Relaxed structures: CaBiS2Br

Films of CaBiS2Br were cut with (100) or (110) faces. Each has the bulk's composition, and bare surfaces. Indices refer to the conventional cell of the ordered crystal (C2/m). The in-plane lattice was held at the bulk's, and all atoms relaxed.

The (100) surface of CaBiS2Br (C2/m), 13.2 Å film, relaxed in HSE06:
20
Lattice="10.1654 0 0 0 4.0573 0 0 0 25.4836" pbc="T T F"
Bi 2.079 0 6.932
S 9.831 0 7.344
Br 5.66 0 7.507
S 2.528 2.029 8.523
Ca 9.974 2.029 9.273
Ca 5.22 2.029 9.459
S 7.668 2.029 10.774
Br 4.198 0 11.221
S 0.465 0 11.293
Bi 8.326 0 12.433
Bi 1.838 2.029 13.051
S 9.699 2.029 14.191
Br 5.966 2.029 14.263
S 2.496 0 14.709
Ca 4.944 0 16.024
Ca 0.189 0 16.211
S 7.635 0 16.961
Br 4.503 2.029 17.976
S 0.332 2.029 18.14
Bi 8.084 2.029 18.552

The (100) surface of CaBiS2Br (C2/m), 13.2 Å film, relaxed in PBEsol:
20
Lattice="9.9604 0 0 0 4.0129 0 0 0 25.4836" pbc="T T F"
Bi 2.036 0 7.093
S 9.549 0 7.403
Br 5.472 0 7.542
S 2.434 2.006 8.734
Ca 9.681 2.006 9.309
Ca 5.11 2.006 9.501
S 7.454 2.006 10.851
S 0.445 0 11.295
Br 4.095 0 11.27
Bi 8.121 0 12.547
Bi 1.837 2.006 12.937
Br 5.863 2.006 14.214
S 9.514 2.006 14.188
S 2.504 0 14.633
Ca 4.849 0 15.983
Ca 0.278 0 16.175
S 7.524 0 16.75
Br 4.487 2.006 17.941
S 0.409 2.006 18.081
Bi 7.922 2.006 18.391

The (100) surface of CaBiS2Br (C2/m), 13.2 Å film, relaxed in r2SCAN:
20
Lattice="10.1251 0 0 0 4.0613 0 0 0 25.4836" pbc="T T F"
Bi 2.057 0 6.957
S 9.757 0 7.352
Br 5.656 0 7.524
S 2.51 2.031 8.567
Ca 9.91 2.031 9.279
Ca 5.197 2.031 9.465
S 7.617 2.031 10.784
Br 4.193 0 11.24
S 0.464 0 11.284
Bi 8.276 0 12.459
Bi 1.847 2.031 13.024
Br 5.93 2.031 14.244
S 9.659 2.031 14.2
S 2.507 0 14.7
Ca 4.926 0 16.019
Ca 0.213 0 16.204
S 7.614 0 16.916
Br 4.468 2.031 17.959
S 0.366 2.031 18.132
Bi 8.066 2.031 18.527

The (110) surface of CaBiS2Br (C2/m), 7.7 Å film, relaxed in HSE06:
20
Lattice="10.1654 -0.0515 0 -0.0364 7.0442 0 0 0 19.6208" pbc="T T F"
S 9.644 5.601 6.425
Br 5.977 5.682 6.486
S 7.665 2.135 7.153
Bi 1.771 4.863 7.237
Ca 5.254 0.877 7.96
Ca 9.971 0.891 7.95
Bi 8.091 4.334 8.223
S 2.443 0.015 8.282
Br 4.247 3.362 9.01
S 0.437 3.535 9.027
S 9.711 -0.029 10.594
Br 5.901 0.144 10.61
S 7.705 3.492 11.339
Bi 2.02 6.217 11.398
Ca 0.176 2.616 11.67
Ca 4.894 2.629 11.661
Bi 8.34 5.688 12.384
S 2.483 1.371 12.468
Br 4.134 4.869 13.135
S 0.467 4.95 13.196

The (110) surface of CaBiS2Br (C2/m), 7.7 Å film, relaxed in PBEsol:
20
Lattice="9.9604 0.0001 0 -0.0005 6.9152 0 0 0 19.6208" pbc="T T F"
Br 5.809 5.626 6.501
S 9.462 5.608 6.453
S 7.478 2.186 7.167
Bi 1.796 4.831 7.296
Ca 5.141 0.949 7.971
Ca 9.757 0.983 7.967
Bi 7.894 4.377 8.299
S 2.412 0.118 8.394
Br 4.181 3.415 9.069
S 0.452 3.519 9.087
S 9.507 6.889 10.533
Br 5.779 0.078 10.552
S 7.549 3.375 11.227
Bi 2.066 6.031 11.322
Ca 4.82 2.544 11.65
Ca 0.203 2.51 11.654
Bi 8.163 5.577 12.325
S 2.483 1.307 12.453
Br 4.151 4.782 13.119
S 0.498 4.8 13.168

The (110) surface of CaBiS2Br (C2/m), 7.7 Å film, relaxed in r2SCAN:
20
Lattice="10.1251 -0.0378 0 -0.0269 7.015 0 0 0 19.6208" pbc="T T F"
S 9.599 5.616 6.422
Br 5.916 5.671 6.482
S 7.616 2.152 7.159
Bi 1.777 4.862 7.238
Ca 5.216 0.912 7.951
Ca 9.926 0.925 7.953
Bi 8.034 4.359 8.242
S 2.441 0.057 8.29
Br 4.244 3.4 9.049
S 0.446 3.539 9.049
S 9.666 -0.034 10.572
Br 5.868 0.105 10.572
S 7.671 3.448 11.331
Bi 2.052 6.161 11.379
Ca 0.186 2.581 11.668
Ca 4.896 2.594 11.67
Bi 8.308 5.659 12.382
S 2.496 1.353 12.462
Br 4.169 4.849 13.139
S 0.486 4.904 13.199
